Relaxed structures: amorphous Nb7W5Te88 oxide

A learned potential made each cell by melting and quenching, and DFT then relaxed it at 0 K.

A cell of the glass, with its volume free (Nb2O67Te28W2), relaxed in r2SCAN+rVV10:
99
Lattice="11.6342 0 0 0 11.6342 0 0 0 11.6342" pbc="T T T"
O 9.661 4.711 0.042
Te 6.688 3.007 0.135
Te 11.395 9.971 0.087
O 2.901 1.557 0.251
Te 7.32 10.415 0.32
O 9.654 8.859 0.381
O 2.975 6.196 0.519
O 10.198 11.399 0.608
O 0.589 4.001 0.769
O 11.58 6.765 0.794
O 7.151 4.653 0.906
O 5.217 7.863 0.853
O 5.69 10.924 1.199
Te 11.035 1.395 1.294
Te 4.62 6.236 1.508
O 8.919 6.672 1.705
Te 0.829 5.507 1.894
O 9.45 1.888 2.088
Te 3.663 2.163 2.108
O 3.058 3.878 2.166
Te 8.542 4.941 2.436
O 3.332 10.797 2.437
O 0.338 10.901 2.528
O 2.022 1.457 2.865
Te 7.502 0.702 3.046
O 11.003 5.034 3.02
Te 4.98 10.12 3.013
O 3.726 6.965 3.13
O 7.856 10.344 3.239
O 6.921 5.532 3.281
O 6.625 2.574 3.377
O 5.678 0.172 3.696
Te 1.62 11.396 3.736
O 7.086 7.98 4.136
O 3.959 2.341 4.386
O 9.025 5.893 4.393
O 0.376 0.981 4.75
O 8.188 0.886 4.788
O 9.609 3.32 4.784
Te 3.599 5.885 4.769
O 11.484 7.191 4.821
Te 8.136 9.336 4.908
O 4.055 9.946 4.953
Te 5.683 2.608 5.05
O 5.533 4.477 5.111
Nb 6.932 6.202 5.118
Te 10.691 5.392 5.183
O 5.069 6.86 5.485
Te 1.326 2.574 5.596
O 2.364 6.928 5.677
Te 9.705 1.824 5.834
O 6.737 10.176 5.834
Te 0.878 8.358 5.946
O 7.896 7.576 6.375
O 10.692 9.114 6.434
Te 4.888 9.5 6.573
O 2.655 3.752 6.7
O 7.453 5.236 6.658
O 11.487 2.765 6.763
O 2.014 1.202 6.869
O 10.108 6.018 6.925
O 8.522 2.649 7.145
O 2.978 9.108 7.378
O 4.783 11.256 7.352
O 0.884 7.729 7.734
O 0.311 10.872 7.691
O 9.058 10.984 7.775
Te 8.45 6.476 7.887
Te 3.637 2.734 7.984
W 10.29 9.811 8.117
O 6.632 1.498 8.357
Te 0.932 0.854 8.526
O 6.565 7.278 8.624
O 9.363 8.307 8.588
O 4.332 4.285 8.803
W 2.532 8.098 8.907
Te 8.517 2.158 9.017
Te 6.042 11.455 8.954
O 2.169 2.586 9.146
O 9.814 3.628 9.119
O 2.463 11.58 9.185
O 2.503 6.257 9.324
O 4.213 8.294 9.557
O 10.742 10.18 9.925
O 7.349 3.406 9.991
O 4.725 0.593 10.058
O 1.641 8.978 10.109
Nb 6.033 7.526 10.344
Te 3.393 4.913 10.461
Te 11.034 4.001 10.628
O 6.394 9.444 10.633
O 5.025 5.872 10.659
O 7.374 0.259 10.804
O 10.668 2.183 11.134
O 7.67 7.061 11.087
Te 2.973 11.489 11.077
O 0.979 11.572 11.31
O 4.899 3.402 11.588
Te 9.63 6.977 11.558

A cell of the glass, with its volume free (Nb2O69Te29W2), relaxed in r2SCAN+rVV10:
102
Lattice="11.6726 0 0 0 11.6726 0 0 0 11.6726" pbc="T T T"
O 9.756 6.04 0.012
O 2.633 3.729 0.301
O 7.281 4.917 0.266
O 1.373 1.622 0.53
O 8.079 2.214 0.486
O 5.488 6.898 0.505
Te 3.498 2.02 0.696
O 11.53 3.8 0.9
O 9.615 9.107 1.038
O 2.442 11.067 1.02
Te 8.368 0.408 1.134
Te 8.56 4.062 1.332
O 0.773 8.847 1.337
Nb 1.417 5.116 1.521
O 11.321 11.299 1.575
O 3.111 6.041 1.775
O 4.822 10.315 1.807
Te 2.817 9.443 1.956
Te 10.929 9.472 2.254
O 7.189 11.222 2.395
Te 6.303 9.399 2.529
O 7.335 3.325 2.643
O 4.639 3.507 2.598
O 8.341 5.729 2.678
O 0.363 6.021 2.687
O 9.066 1.149 2.844
O 1.631 3.522 2.845
Te 4.72 6.173 2.761
O 4.774 8.05 3.06
Te 0.14 2.418 3.162
O 2.418 10.043 3.62
W 5.876 3.106 3.791
O 1.193 1.034 3.896
O 6.643 1.461 4.376
O 3.676 6.081 4.371
O 6.267 9.782 4.411
Te 8.447 5.729 4.548
O 7.391 7.332 4.498
O 10.118 6.688 4.558
Te 8.343 0.642 4.693
O 6.217 4.585 4.688
O 0.703 8.048 4.701
O 11.425 3.398 4.751
Te 0.343 6.265 4.855
O 4.481 2.521 5.058
O 11.177 10.651 5.127
O 8.919 9.355 5.217
O 9.248 2.092 5.361
Te 1.168 11.591 5.574
Te 3.518 7.772 5.664
Te 3.107 3.54 5.887
Te 7.032 8.631 5.911
O 5.345 7.504 6.157
Te 10.506 9.182 6.25
O 0.096 1.191 6.367
W 10.767 2.952 6.598
O 2.494 6.453 6.558
O 9.655 4.306 6.714
O 7.396 0.646 6.907
O 2.749 2.026 6.941
O 11.503 6.47 6.855
O 4.306 4.405 7.032
O 8.382 7.476 7.096
O 0.934 10.152 7.243
O 0.521 3.752 7.294
O 6.945 5.431 7.335
Te 5.683 0.065 7.355
O 3.484 8.844 7.486
Te 6.144 3.674 7.603
O 9.63 10.232 7.667
O 10.13 1.985 8.137
Te 1.109 6.053 8.179
O 5.193 1.602 8.342
O 3.34 11.352 8.299
Te 8.354 6.144 8.453
Te 2.175 9.63 8.577
O 7.851 3.447 8.792
O 1.206 7.85 8.831
Nb 2.897 1.479 8.873
O 6.319 10.731 8.908
O 1.211 1.173 9.318
O 5.591 4.315 9.282
O 3.033 3.415 9.376
O 11.217 5.85 9.4
Te 8.856 2.086 9.534
O 9.458 7.995 9.552
Te 9.423 9.888 9.567
O 6.985 6.72 9.745
O 11.158 10.101 10.083
O 9.847 3.447 10.43
Te 4.122 4.467 10.505
O 3.574 1.065 10.726
Te 5.645 10.538 10.751
Te 0.068 2.935 10.908
Te 11.1 7.032 10.931
O 10.851 1.243 11.199
O 6.876 9.208 11.174
O 6.666 0.261 11.433
O 4.969 3.096 11.516
O 1.037 5.986 11.574
Te 0.737 11.521 11.64
Te 7.263 6.993 11.661

A cell of the glass, with its volume free (Nb2O66Te29W), relaxed in r2SCAN+rVV10:
98
Lattice="11.5935 0 0 0 11.5935 0 0 0 11.5935" pbc="T T T"
Te 0.964 4.288 0.04
O 3.853 4.284 0.114
O 5.323 10.936 0.138
Nb 3.373 10.858 0.291
O 5.641 2.135 0.427
Te 11.427 0.287 0.51
O 1.193 2.499 0.646
Te 3.861 7.136 0.784
Te 6.629 0.53 0.89
O 10.846 4.452 0.922
O 10.273 10.418 0.958
O 8.436 3.219 1.129
O 9.873 7.905 1.073
O 3.316 8.924 1.076
Te 7.565 4.885 1.424
O 3.093 0.279 1.7
O 7.648 9.797 1.747
O 1.887 5.127 1.907
Te 10.207 2.939 2.048
O 5.527 7.641 2.319
O 6.2 4.341 2.512
Te 2.141 2.255 2.692
O 11.355 6.513 2.664
O 8.909 1.193 2.935
W 6.376 9.172 2.863
O 5.195 10.448 2.878
O 0.802 0.759 2.962
Te 10.657 8.226 3.006
O 0.531 3.276 3.252
O 9.546 4.082 3.374
Te 1.196 5.485 3.595
O 2.384 7.096 3.557
O 8.922 7.808 3.596
O 2.975 3.998 4.073
Te 5.189 5.641 4.136
O 7.02 6.275 4.207
O 1.628 10.051 4.289
O 10.59 10.892 4.267
O 2.612 1.511 4.524
Te 9.027 0.358 4.571
O 6.865 9.189 4.577
Te 3.233 8.439 4.689
Te 0.839 0.037 4.769
O 11.201 7.876 5.062
O 7.874 3.493 5.211
O 9.499 5.806 5.348
O 4.625 7.164 5.294
Te 8.184 7.14 5.449
O 10.003 1.697 5.464
Te 9.789 3.844 5.494
O 5.479 4.373 5.503
Te 5.521 11.284 5.678
Te 3.105 3.142 5.778
O 2.142 8.073 6.212
O 4.386 9.85 6.204
O 1.295 3.007 6.322
O 2.991 5.159 6.265
O 4.584 1.007 6.562
Nb 0.14 8.073 6.798
Te 7.058 4.043 6.892
O 6.967 11.027 6.894
O 7.235 5.951 6.953
O 11.129 9.804 7.046
O 8.992 3.915 7.361
O 0.66 6.079 7.365
O 10.112 7.464 7.826
Te 2.489 5.938 7.87
O 2.423 11.048 7.977
Te 0.508 3.188 8.28
Te 3.654 9.441 8.281
O 9.174 11.523 8.256
O 5.511 8.373 8.593
Te 3.417 0.938 8.67
O 2.141 4.221 8.71
O 1.231 8.411 8.659
O 6.725 1.532 8.754
O 1.38 1.624 8.792
O 4.771 10.944 8.788
Te 10.903 11.031 8.8
Te 7.205 11.392 8.863
O 4.85 5.496 9.06
Te 10.003 6.306 9.319
Te 6.074 6.835 9.478
O 10.492 9.513 9.943
O 11.493 3.635 10.083
O 3.004 9.471 10.187
O 0.003 6.654 10.264
O 8.851 7.411 10.316
O 10.655 0.623 10.423
O 3.258 0.704 10.548
Te 1.276 8.326 10.527
Te 5.16 3.506 10.731
O 2.584 6.917 10.838
O 7.82 0.321 11.103
O 5.342 7.461 11.193
O 6.643 4.701 11.292
Te 9.138 9.192 11.501
O 1.252 10.778 11.569

A cell of the glass, with its volume free (Nb2O67Te28W2), relaxed in r2SCAN+rVV10:
99
Lattice="11.5091 0 0 0 11.5091 0 0 0 11.5091" pbc="T T T"
O 3.329 3.469 0.299
O 4.842 1.033 0.585
O 3.519 10.153 0.685
Te 11.467 0.733 0.823
O 7.622 1.911 0.784
O 7.433 5.333 0.894
O 5.239 7.666 1.131
O 0.619 8.553 1.15
Te 5.137 3.169 1.3
Te 1.103 6.665 1.413
Te 6.676 9.486 1.392
O 8.172 10.703 1.636
O 1.644 0.796 1.712
O 4.866 5.118 1.713
O 7.672 7.909 1.73
W 6.314 6.352 1.819
Te 10.384 9.069 1.827
O 10.716 6.582 1.924
Te 10.334 4.488 2.039
Te 3.261 11.336 2.071
O 0.72 4.649 2.168
O 11.02 10.827 2.169
O 10.762 2.628 2.831
O 3.967 2.714 2.752
Te 8.158 0.814 2.942
O 6.589 3.266 2.999
O 2.27 9.967 3.105
O 6.349 0.419 3.303
O 6.191 9.288 3.352
Te 2.86 4.188 3.618
O 6.581 6.202 3.588
O 9.674 4.944 3.741
O 10.467 8.665 3.671
O 1.85 2.547 4.08
O 8.798 10.913 4.142
Te 9.013 7.015 4.34
O 1.526 7.682 4.325
Te 3.237 8.918 4.376
O 4.472 4.643 4.636
O 4.273 10.71 4.59
Te 11.498 2.778 4.662
Te 6.334 4.031 4.677
O 11.086 0.877 4.811
Te 6.152 10.468 4.852
O 8.393 1.72 4.991
O 1.922 4.804 5.375
O 8.034 8.464 5.522
O 5.664 2.477 5.565
O 10.495 6.953 5.615
Te 0.453 8.47 5.701
Te 9.455 0.391 5.795
O 8.284 5.874 5.767
O 5.46 8.849 5.927
O 2.286 9.52 5.888
Te 2.966 0.975 6.467
O 0.968 2.186 6.661
O 10.664 4.293 6.709
Te 2.633 5.896 6.813
Te 6.808 7.788 6.854
O 1.129 7.199 6.991
O 4.816 0.602 7.112
O 3.51 2.73 7.108
O 9.759 1.849 7.2
Nb 9.593 5.659 7.211
Te 5.399 2.468 7.565
O 5.069 4.723 7.811
O 2.437 0.13 8.018
O 8.782 7.494 7.982
Te 11.236 2.623 8.063
O 8.294 4.674 8.172
O 6.966 9.16 8.176
O 0.207 9.689 8.229
O 2.034 5.081 8.316
O 10.755 5.869 8.825
O 9.215 10.431 8.943
O 0.111 0.974 8.971
O 4.246 7.211 8.982
Nb 1.111 10.828 9.229
W 8.54 8.905 9.337
O 4.429 2.185 9.497
Te 4.98 5.42 9.572
O 6.686 6.306 9.683
Te 0.211 7.188 9.698
O 2.491 9.458 9.653
O 6.652 0.771 9.837
O 8.888 2.817 9.989
O 6.411 3.845 10.146
Te 8.048 4.744 10.106
O 10.076 8.061 10.234
Te 4.663 0.466 10.302
Te 2.27 2.732 10.427
Te 3.823 8.459 10.533
O 2.616 0.846 10.596
Te 8.283 1.178 10.742
O 7.612 9.166 10.844
O 0.304 10.875 11.057
O 0.356 6.011 11.222
O 2.649 7.234 11.247
O 0.67 2.48 11.414

A cell of the glass, with its volume free (Nb2O67Te28W2), relaxed in r2SCAN+rVV10:
99
Lattice="11.4422 0 0 0 11.4422 0 0 0 11.4422" pbc="T T T"
O 4.007 2.994 0.341
Te 5.58 4.045 0.344
W 10.961 5.928 0.403
Te 10.354 0.876 0.729
O 6.471 7.123 0.787
Te 9.022 8.961 0.797
Te 2.909 1.404 0.956
O 8.548 1.494 0.991
O 10.89 2.682 1.209
Te 6.894 0.582 1.393
O 1.16 7.354 1.469
Te 2.649 6.111 1.557
O 0.636 4.882 1.675
O 8.287 10.468 1.746
O 9.782 6.246 1.802
O 3.853 7.648 1.75
O 5.109 4.936 1.953
O 6.545 2.406 2.11
O 10.806 9.385 2.065
O 2.455 11.232 2.22
O 4.102 1.6 2.56
Te 5.675 7.263 2.559
O 5.991 9.173 2.578
O 7.99 4.455 2.725
Te 0.484 3.186 2.76
Te 0.882 8.901 2.971
O 7.805 7.314 3.208
O 11.186 1.238 3.33
O 6.573 0.135 3.359
O 2.479 5.96 3.451
Te 8.999 5.902 3.585
Te 6.585 3.521 3.73
Te 3.629 0.209 3.788
O 10.726 3.929 3.943
Te 7.216 9.879 4.023
O 0.162 7.601 4.184
O 0.318 10.175 4.602
O 2.146 0.957 4.698
O 2.909 3.618 4.735
O 7.711 2.397 4.782
O 4.922 5.826 4.832
Te 11.423 0.529 5.049
O 7.499 5.204 4.994
O 5.896 8.967 5.148
O 9.502 0.231 5.208
Te 3.179 5.485 5.227
O 4.591 1.505 5.296
O 7.114 11.019 5.862
Te 0.234 7.932 6.189
O 2.105 8.26 6.242
Nb 8.297 1.346 6.314
Te 3.238 2.396 6.284
O 8.783 7.154 6.308
O 0.327 6.069 6.395
Te 10.518 4.389 6.464
Te 7.129 6.349 6.476
O 9.598 2.514 6.895
O 0.645 3.525 6.897
O 4.251 3.981 6.854
Te 5.537 10.037 6.871
Te 8.877 9.691 7.266
O 7.576 4.794 7.541
O 6.877 1.891 7.561
O 4.61 8.425 7.605
O 7.09 9.03 7.652
O 8.72 0.013 7.873
O 2.93 6.285 8.158
Nb 2.835 8.134 8.254
O 4.067 1.538 8.361
O 10.121 4.923 8.359
O 0.776 8.1 8.379
O 11.327 10.798 8.552
O 5.929 11.039 8.64
Te 4.622 4.919 8.72
O 9.638 8.758 8.786
W 5.754 1.405 8.942
Te 1.269 4.722 9.097
O 2.874 10.025 9.156
Te 0.303 1.295 9.297
O 5.677 3.451 9.33
O 3.039 3.983 9.288
Te 8.441 4.585 9.304
Te 11.276 9.284 9.705
O 7.826 6.233 9.842
O 0.752 3.145 10.017
O 3.173 7.814 10.195
O 10.1 1.452 10.313
Te 6.194 7.901 10.497
O 6.359 1.434 10.628
O 4.755 5.451 10.715
O 1.127 5.738 10.743
O 1.011 0.501 10.845
O 7.635 9.054 10.766
O 9.986 4.776 10.96
Te 3.204 9.641 10.998
O 10.486 7.501 11.054
O 5.108 9.417 11.124
O 9.878 10.193 11.07
O 3.89 0.232 11.319

A cell of the glass, with its volume free (Nb4O69Te28W), relaxed in r2SCAN+rVV10:
102
Lattice="11.6533 0 0 0 11.6533 0 0 0 11.6533" pbc="T T T"
O 7.781 2.5 0.051
O 0.876 3.257 0.055
O 9.159 9.246 0.096
Te 11.454 1.02 0.209
O 0.06 8.262 0.17
O 7.295 5.034 0.459
O 2.768 8.467 0.495
O 3.985 10.796 0.524
Nb 6.028 3.385 0.61
O 11.509 10.815 0.733
O 5.415 1.497 0.915
O 2.555 5.017 0.955
O 9.915 5.514 1.001
Te 6.494 7.471 1.239
Te 8.41 1.168 1.296
Te 10.565 9.255 1.367
O 1.208 1.157 1.52
O 10.242 1.837 1.467
Te 2.307 2.82 1.548
O 5.58 9.03 1.758
Nb 3.595 9.502 2.02
O 5.096 3.9 2.179
O 8.132 7.551 2.219
O 5.563 6.418 2.453
O 8.06 2.888 2.632
O 1.607 9.686 2.597
O 9.17 10.837 2.606
O 1.02 3.561 2.734
Te 9.333 5.991 2.748
O 10.807 6.997 3.079
O 3.739 10.974 3.112
O 3.101 1.991 3.371
O 3.198 5.053 3.475
O 3.848 8.276 3.521
W 5.156 5.017 3.753
O 6.89 4.668 4.04
Te 5.767 11.215 3.981
Te 1.476 10.847 4.105
Te 1.463 4.884 4.161
O 11.256 10.656 4.335
O 9.34 1.349 4.409
Nb 9.348 11.099 4.416
Te 8.046 2.874 4.525
O 5.35 1.223 4.746
O 6.404 8.297 4.788
O 9.098 9.056 4.789
O 9.471 4.102 4.937
O 7.429 11.146 4.953
Te 3.554 2.213 5.134
O 4.782 3.639 5.076
O 4.913 6.289 5.06
O 1.965 6.766 5.328
Te 4.478 8.207 5.291
O 4.831 10.275 5.338
O 8.488 6.606 5.432
O 1.825 9.541 5.399
O 2.007 3.61 5.471
Te 0.415 7.766 5.701
O 11.175 5.949 5.987
Te 7.898 8.362 6.014
O 11.604 0.98 6.544
Te 9.408 5.347 6.605
O 7.308 4.585 6.713
O 9.384 11.005 6.658
O 8.873 2.157 7.376
Te 7.352 1.055 7.538
O 0.852 7.974 7.546
Te 11.064 2.324 7.722
O 9.427 7.236 7.71
Te 10.881 10.925 7.76
O 5.339 9.178 7.883
Te 3.509 10.272 7.906
O 4.528 0.141 8.247
O 6.206 2.444 8.182
O 6.565 6.716 8.188
O 3.773 6.898 8.245
Te 6.289 4.468 8.251
Te 2.041 6.262 8.37
O 1.986 11.62 8.398
Te 2.84 1.651 8.821
O 1.064 2.518 8.753
O 10.62 0.849 8.892
O 7.62 0.207 9.197
O 11.086 5.612 9.245
Te 5.595 7.901 9.243
O 9.807 10.116 9.2
O 7.775 4.359 9.409
Te 10.282 7.279 9.408
O 7.227 8.984 9.749
O 3.401 9.521 9.676
O 2.316 4.951 9.865
O 1.579 7.378 9.963
Nb 8.276 10.432 10.398
O 8.807 6.592 10.467
O 2.996 1.318 10.636
O 5.119 3.725 10.825
Te 1.655 9.099 10.791
Te 8.86 4.736 11.059
Te 5.11 0.236 11.183
O 9.281 0.273 11.421
Te 1.175 5.152 11.401
O 6.796 10.997 11.625
